Relaxed structures: monolayer PdS2 on Ta2Se

The learned potential PET-MAD placed the sheet on the contact. DFT then relaxed the sheet and the contact's outer planes.

The sheet on a slab of the contact (Pd10S20Se26Ta52), relaxed in r2SCAN+rVV10:
108
Lattice="-10.814 5.5261 0 -5.407 -11.0522 0 0 0 25.5259" pbc="T T F"
Se -4.783 -8.714 6.967
Se -9.358 -7.439 6.967
Se -13.933 -6.164 6.967
Se -6.447 -5.739 6.967
Se -11.022 -4.463 6.967
Se -3.535 -4.038 6.967
Se -8.11 -2.763 6.967
Se -12.686 -1.488 6.967
Se -5.199 -1.063 6.967
Se -9.774 0.212 6.967
Se -2.288 0.638 6.967
Se -6.863 1.913 6.967
Se -11.438 3.188 6.967
Ta -7.071 -8.077 8.189
Ta -11.646 -6.801 8.189
Ta -4.159 -6.376 8.189
Ta -8.734 -5.101 8.189
Ta -13.309 -3.826 8.189
Ta -5.823 -3.401 8.189
Ta -10.398 -2.125 8.189
Ta -2.911 -1.7 8.189
Ta -7.487 -0.425 8.189
Ta 0 0 8.189
Ta -12.062 0.85 8.189
Ta -4.575 1.275 8.189
Ta -9.15 2.55 8.189
Ta -4.783 -8.714 9.797
Ta -9.358 -7.439 9.797
Ta -13.933 -6.164 9.797
Ta -6.447 -5.739 9.797
Ta -11.022 -4.463 9.797
Ta -3.535 -4.038 9.797
Ta -8.11 -2.763 9.797
Ta -12.686 -1.488 9.797
Ta -5.199 -1.063 9.797
Ta -9.774 0.212 9.797
Ta -2.288 0.638 9.797
Ta -6.863 1.913 9.797
Ta -11.438 3.188 9.797
Ta -7.073 -8.08 11.303
Ta -11.649 -6.796 11.305
Ta -4.156 -6.381 11.307
Ta -8.731 -5.098 11.302
Ta -13.309 -3.824 11.314
Ta -5.819 -3.403 11.305
Ta -10.393 -2.12 11.307
Ta -2.912 -1.705 11.319
Ta -7.486 -0.421 11.316
Ta -0.005 -0.003 11.308
Ta -12.058 0.85 11.319
Ta -4.579 1.276 11.305
Ta -9.153 2.553 11.316
Ta -4.785 -8.726 12.921
Ta -9.366 -7.428 12.909
Ta -13.939 -6.152 12.924
Ta -6.438 -5.753 12.911
Ta -11.017 -4.447 12.92
Ta -3.522 -4.047 12.928
Ta -8.094 -2.753 12.919
Ta -12.676 -1.49 12.93
Ta -5.198 -1.066 12.93
Ta -9.765 0.226 12.937
Ta -2.305 0.628 12.921
Ta -6.873 1.921 12.924
Ta -11.446 3.181 12.938
Se -7.087 -8.085 14.12
Se -11.644 -6.777 14.123
Se -4.157 -6.401 14.129
Se -8.72 -5.096 14.117
Se -5.816 -3.419 14.12
Se -10.381 -2.119 14.126
Se -0.015 0.001 14.125
Se -4.587 1.288 14.119
Se -13.305 -3.821 14.161
Se -2.923 -1.701 14.172
Se -7.472 -0.423 14.164
Se -12.063 0.843 14.168
Se -9.143 2.566 14.157
S -9.729 0.377 17.092
S -11.327 3.176 17.107
S -4.328 -5.113 17.232
S -11.36 -2.417 17.222
S -11.328 -7.904 17.283
S -5.894 -7.888 17.256
S -9.759 -5.152 17.288
S -15.107 -5.122 17.25
S -5.917 -2.354 17.274
S -4.317 0.384 17.274
Pd -9.188 -2.985 17.84
Pd -11.882 -0.223 17.763
Pd -1.054 -0.211 17.825
Pd -9.18 2.541 17.766
Pd -9.165 -8.509 17.889
Pd -11.898 -5.751 17.932
Pd -6.476 -5.732 17.868
Pd -14.569 -2.968 17.899
Pd -3.755 -2.968 17.854
Pd -6.487 -0.209 17.872
S -8.658 -0.816 18.438
S -12.4 1.939 18.408
S -7.011 -9.122 18.522
S -14.054 -6.385 18.536
S -8.612 -6.362 18.548
S -3.194 -6.329 18.503
S -7.048 -3.585 18.526
S -3.183 -0.835 18.536
S -7.066 1.925 18.527
S -12.434 -3.588 18.587
